Relaxed structures: Pm-3m TmTl(110) on Pnma TiSi(110)

2 cells of TmTl(110) on 1 of TiSi(110), with [1-10] along [001]; the film is strained by +0.4% and −4.9% in the plane and +1.7% along its normal. The learned potential PET-MAD placed the film on the substrate, for up to three pairs of terminations. DFT then relaxed up to 6 Å on each side of the interface, with the rest of the substrate held and the rest of the film rigid, and the same atoms of each slab alone.

The interface (16 Si, 16 Ti, 10 Tl and 10 Tm atoms), relaxed in r2SCAN+rVV10:
52
Lattice="4.9881 0 0 0 7.4433 0 0 0 38.4" pbc="T T F"
Ti 1.946 5.649 6.743
Si 4.44 4.837 6.814
Si 1.782 0.673 7.038
Ti 4.365 7.326 7.692
Ti 0.637 2.788 8.119
Si 3.182 2.088 8.289
Si 0.682 5.229 8.802
Ti 3.116 4.489 9.176
Ti 1.85 7.371 9.62
Si 4.242 6.614 10.084
Si 1.804 2.362 10.317
Ti 4.354 1.622 10.722
Ti 0.635 4.475 11.228
Si 3.214 3.738 11.625
Si 0.722 6.939 11.895
Ti 3.133 6.191 12.312
Ti 1.855 1.627 12.782
Si 4.274 0.876 13.197
Si 1.781 4.095 13.495
Ti 4.352 3.352 13.875
Ti 0.629 6.223 14.389
Si 3.19 5.484 14.803
Si 0.741 1.24 15.043
Ti 3.14 0.502 15.502
Ti 1.888 3.378 15.955
Si 4.341 2.658 16.299
Si 1.757 5.819 16.732
Ti 4.323 5.1 17.043
Ti 0.574 0.517 17.485
Si 3.092 7.267 18.057
Si 0.711 2.943 18.294
Ti 3.176 2.33 18.396
Tm 1.666 5.194 19.539
Tl 4.208 6.984 20.48
Tm 1.532 1.432 20.635
Tl 4.013 3.552 20.828
Tm 4.098 5.572 23.174
Tm 4.096 1.788 23.339
Tl 1.629 3.683 23.274
Tl 1.599 7.34 23.36
Tm 1.603 1.806 25.996
Tl 4.097 3.667 25.996
Tm 1.603 5.528 25.996
Tl 4.097 7.389 25.996
Tm 4.091 1.802 28.689
Tm 4.091 5.523 28.689
Tl 1.597 3.664 28.796
Tl 1.597 7.385 28.796
Tl 4.072 3.648 31.51
Tl 4.072 7.37 31.51
Tm 1.58 1.787 31.562
Tm 1.58 5.509 31.562

The strained slab of Pm-3m TmTl(110) alone (10 Tl and 10 Tm atoms), relaxed in r2SCAN+rVV10:
20
Lattice="4.9881 0 0 0 7.4433 0 0 0 25.6" pbc="T T F"
Tl 4.082 3.616 7.234
Tl 4.082 7.338 7.233
Tm 1.589 1.751 7.369
Tm 1.589 5.473 7.369
Tm 4.089 1.787 10.09
Tl 1.596 3.646 10.126
Tm 4.089 5.509 10.09
Tl 1.596 7.368 10.126
Tm 1.601 1.826 12.801
Tl 4.095 3.687 12.801
Tm 1.601 5.548 12.801
Tl 4.095 7.409 12.801
Tm 4.089 1.821 15.493
Tm 4.089 5.543 15.493
Tl 1.595 3.683 15.6
Tl 1.595 7.405 15.6
Tl 4.069 3.668 18.314
Tl 4.069 7.39 18.314
Tm 1.578 1.807 18.366
Tm 1.578 5.529 18.366

The interface (16 Si, 16 Ti, 10 Tl and 10 Tm atoms), relaxed in r2SCAN+rVV10:
52
Lattice="4.9881 0 0 0 7.4433 0 0 0 40.32" pbc="T T F"
Si 1.836 0.611 7.459
Ti 4.349 0.014 8.076
Ti 0.602 2.746 8.577
Si 3.133 2.145 8.659
Si 0.633 5.261 8.93
Ti 3.092 4.509 9.588
Ti 1.853 7.362 9.987
Si 4.268 6.593 10.406
Si 1.816 2.371 10.711
Ti 4.36 1.622 11.085
Ti 0.645 4.509 11.526
Si 3.232 3.751 11.992
Si 0.725 6.955 12.259
Ti 3.129 6.202 12.679
Ti 1.855 1.627 13.131
Si 4.266 0.879 13.548
Si 1.772 4.101 13.827
Ti 4.349 3.353 14.244
Ti 0.647 6.236 14.698
Si 3.224 5.477 15.114
Si 0.729 1.28 15.386
Ti 3.152 0.508 15.868
Ti 1.86 3.386 16.353
Si 4.297 2.637 16.763
Si 1.824 5.873 16.948
Ti 4.399 5.143 17.352
Ti 0.628 0.494 17.727
Si 3.146 7.196 18.473
Si 0.684 2.784 18.822
Ti 3.119 2.254 19.037
Ti 1.868 4.971 19.26
Si 4.315 4.554 19.768
Tm 0.288 7.218 20.641
Tm 0.461 3.235 21.837
Tl 2.907 1.387 21.929
Tl 2.752 5.425 22.037
Tl 0.303 1.536 24.549
Tl 0.296 5.325 24.498
Tm 2.801 3.445 24.581
Tm 2.792 7.177 24.552
Tl 2.823 1.582 27.24
Tm 0.329 3.443 27.24
Tl 2.823 5.304 27.24
Tm 0.329 7.165 27.24
Tm 2.817 3.438 29.932
Tm 2.817 7.16 29.932
Tl 0.323 1.579 30.039
Tl 0.323 5.3 30.039
Tl 2.798 1.564 32.753
Tm 0.306 3.424 32.806
Tl 2.798 5.285 32.753
Tm 0.306 7.146 32.806
